Relaxed structures from a DFT study of these cases:
- Ga in place of one Si atom in the top plane of the Si-terminated NiSi2(111) surface
- Ga in place of one Si atom 1.4 Å below the Si-terminated NiSi2(111) surface
- Ga in place of one Si atom 3.0 Å below the Si-terminated NiSi2(111) surface
- Ga in place of one Si atom 4.6 Å below the Si-terminated NiSi2(111) surface

They can include metastable forms, forms that only their symmetry keeps from distorting, and reference structures, such as a clean host or a free molecule. Many lattices were held, and may come from another functional. Learned potentials proposed many of the starting structures, and made any amorphous part.

A slab (1 Ga, 16 Ni and 31 Si atoms), relaxed in rev-vdW-DF2 with the first 16 atoms held:
48
Lattice="7.6835 0 0 -3.8417 6.6541 0 0 0 24.5" pbc="T T F"
Si 0 2.218 5.5
Si 3.842 2.218 5.5
Si -1.921 5.545 5.5
Si 1.921 5.545 5.5
Ni 1.921 1.109 6.284
Ni 5.763 1.109 6.284
Ni 0 4.436 6.284
Ni 3.842 4.436 6.284
Si 0 0 7.068
Si 3.842 0 7.068
Si -1.921 3.327 7.068
Si 1.921 3.327 7.068
Si 1.921 1.109 8.637
Si 5.763 1.109 8.637
Si 0 4.436 8.637
Si 3.842 4.436 8.637
Ni 0 0 9.425
Ni 3.842 0 9.417
Ni -1.921 3.327 9.417
Ni 1.921 3.327 9.417
Si 0 2.22 10.224
Si 3.842 2.218 10.222
Si -1.919 5.544 10.224
Si 1.919 5.544 10.224
Si 0 0 11.79
Si -1.919 3.329 11.781
Si 1.919 3.328 11.781
Si 0 6.652 11.781
Ni 0 2.225 12.577
Ni 3.842 2.218 12.573
Ni -1.916 5.542 12.577
Ni 1.915 5.542 12.577
Si 1.914 1.105 13.365
Si 5.769 1.105 13.365
Si 0 4.436 13.375
Si 3.841 4.444 13.365
Si 3.841 2.219 14.937
Si -0.001 2.215 14.964
Si -1.924 5.547 14.964
Si 1.923 5.547 14.964
Ni 1.951 1.127 15.667
Ni 5.731 1.127 15.667
Ni -0.001 4.437 15.682
Ni 3.841 4.401 15.667
Si -1.919 3.329 16.4
Si 1.918 3.329 16.4
Si -0.001 6.652 16.4
Ga -0.001 0.001 16.599

A slab (1 Ga, 16 Ni and 31 Si atoms), relaxed in rev-vdW-DF2 with the first 16 atoms held:
48
Lattice="7.6835 0 0 -3.8417 6.6541 0 0 0 24.5" pbc="T T F"
Si 0 2.218 5.5
Si 3.842 2.218 5.5
Si -1.921 5.545 5.5
Si 1.921 5.545 5.5
Ni 1.921 1.109 6.284
Ni 5.763 1.109 6.284
Ni 0 4.436 6.284
Ni 3.842 4.436 6.284
Si 0 0 7.068
Si 3.842 0 7.068
Si -1.921 3.327 7.068
Si 1.921 3.327 7.068
Si 1.921 1.109 8.637
Si 5.763 1.109 8.637
Si 0 4.436 8.637
Si 3.842 4.436 8.637
Ni 0.007 0.004 9.416
Ni 3.835 0.004 9.416
Ni -1.921 3.327 9.429
Ni 1.921 3.32 9.416
Si 0 2.218 10.236
Si 3.842 2.218 10.236
Si -1.921 5.545 10.236
Si 1.921 5.545 10.195
Si 0.004 0.001 11.781
Si 3.84 0.001 11.781
Si -1.92 3.327 11.8
Si 1.922 3.323 11.781
Ni 1.922 5.545 12.503
Ni 0 2.218 12.597
Ni 3.843 2.218 12.597
Ni -1.92 5.544 12.597
Si 1.922 1.108 13.368
Si 5.763 1.1 13.382
Si 0.008 4.44 13.381
Si 3.836 4.439 13.382
Ga 1.924 5.544 14.948
Si 0 2.218 14.975
Si 3.846 2.218 14.975
Si -1.919 5.542 14.975
Ni 1.923 1.108 15.686
Ni 5.765 1.154 15.727
Ni -0.038 4.411 15.726
Ni 3.885 4.411 15.727
Si 0.011 0.004 16.41
Si 3.835 0.004 16.409
Si 1.923 3.316 16.41
Si -1.917 3.325 16.461

A slab (1 Ga, 16 Ni and 31 Si atoms), relaxed in rev-vdW-DF2 with the first 16 atoms held:
48
Lattice="7.6835 0 0 -3.8417 6.6541 0 0 0 24.5" pbc="T T F"
Si 0 2.218 5.5
Si 3.842 2.218 5.5
Si -1.921 5.545 5.5
Si 1.921 5.545 5.5
Ni 1.921 1.109 6.284
Ni 5.763 1.109 6.284
Ni 0 4.436 6.284
Ni 3.842 4.436 6.284
Si 0 0 7.068
Si 3.842 0 7.068
Si -1.921 3.327 7.068
Si 1.921 3.327 7.068
Si 1.921 1.109 8.637
Si 5.763 1.109 8.637
Si 0 4.436 8.637
Si 3.842 4.436 8.637
Ni 0 0 9.404
Ni 3.842 0.003 9.424
Ni 1.924 3.325 9.424
Ni 5.76 3.325 9.424
Si 0 2.215 10.224
Si 3.842 2.218 10.237
Si -1.923 5.546 10.224
Si 1.923 5.546 10.224
Si 0 0 11.756
Si -1.92 3.328 11.789
Si 1.919 3.328 11.789
Si 0 6.652 11.79
Ni 0 2.168 12.562
Ni 3.841 2.218 12.592
Ni -1.965 5.57 12.562
Ni 1.965 5.57 12.562
Si 1.917 1.107 13.357
Si 5.767 1.107 13.358
Ga 0 4.436 13.373
Si 3.842 4.441 13.358
Si 0 2.219 14.957
Si 3.842 2.218 14.963
Si -1.919 5.545 14.957
Si 1.92 5.545 14.957
Ni 1.924 1.11 15.679
Ni 5.761 1.11 15.679
Ni 3.842 4.433 15.679
Ni 0 4.436 15.785
Si 0.001 0 16.398
Si 3.842 0.005 16.412
Si 1.926 3.324 16.412
Si 5.758 3.324 16.412

A slab (1 Ga, 16 Ni and 31 Si atoms), relaxed in rev-vdW-DF2 with the first 16 atoms held:
48
Lattice="7.6835 0 0 -3.8417 6.6541 0 0 0 24.5" pbc="T T F"
Si 0 2.218 5.5
Si 3.842 2.218 5.5
Si -1.921 5.545 5.5
Si 1.921 5.545 5.5
Ni 1.921 1.109 6.284
Ni 5.763 1.109 6.284
Ni 0 4.436 6.284
Ni 3.842 4.436 6.284
Si 0 0 7.068
Si 3.842 0 7.068
Si -1.921 3.327 7.068
Si 1.921 3.327 7.068
Si 1.921 1.109 8.637
Si 5.763 1.109 8.637
Si 0 4.436 8.637
Si 3.842 4.436 8.637
Ni 0 0 9.376
Ni -1.92 3.328 9.423
Ni 1.92 3.328 9.423
Ni 0 6.652 9.423
Si 0 2.218 10.239
Si 3.842 2.218 10.226
Si -1.921 5.545 10.239
Si 1.921 5.545 10.239
Ga 0 0 11.799
Si -1.917 3.329 11.787
Si 1.917 3.329 11.787
Si 0 6.65 11.787
Ni 3.842 2.218 12.577
Ni 0 2.276 12.618
Ni -1.871 5.516 12.618
Ni 1.871 5.516 12.618
Si 1.92 1.108 13.353
Si 5.764 1.108 13.353
Si 0 4.436 13.422
Si 3.842 4.437 13.353
Si 3.842 2.218 14.946
Si 0.001 2.231 14.974
Si -1.909 5.539 14.974
Si 1.91 5.538 14.974
Ni 1.925 1.111 15.676
Ni 5.76 1.111 15.676
Ni 3.842 4.433 15.676
Ni 0.001 4.436 15.752
Si 0.001 0 16.389
Si 3.842 0.011 16.422
Si 1.931 3.321 16.422
Si 5.753 3.321 16.422
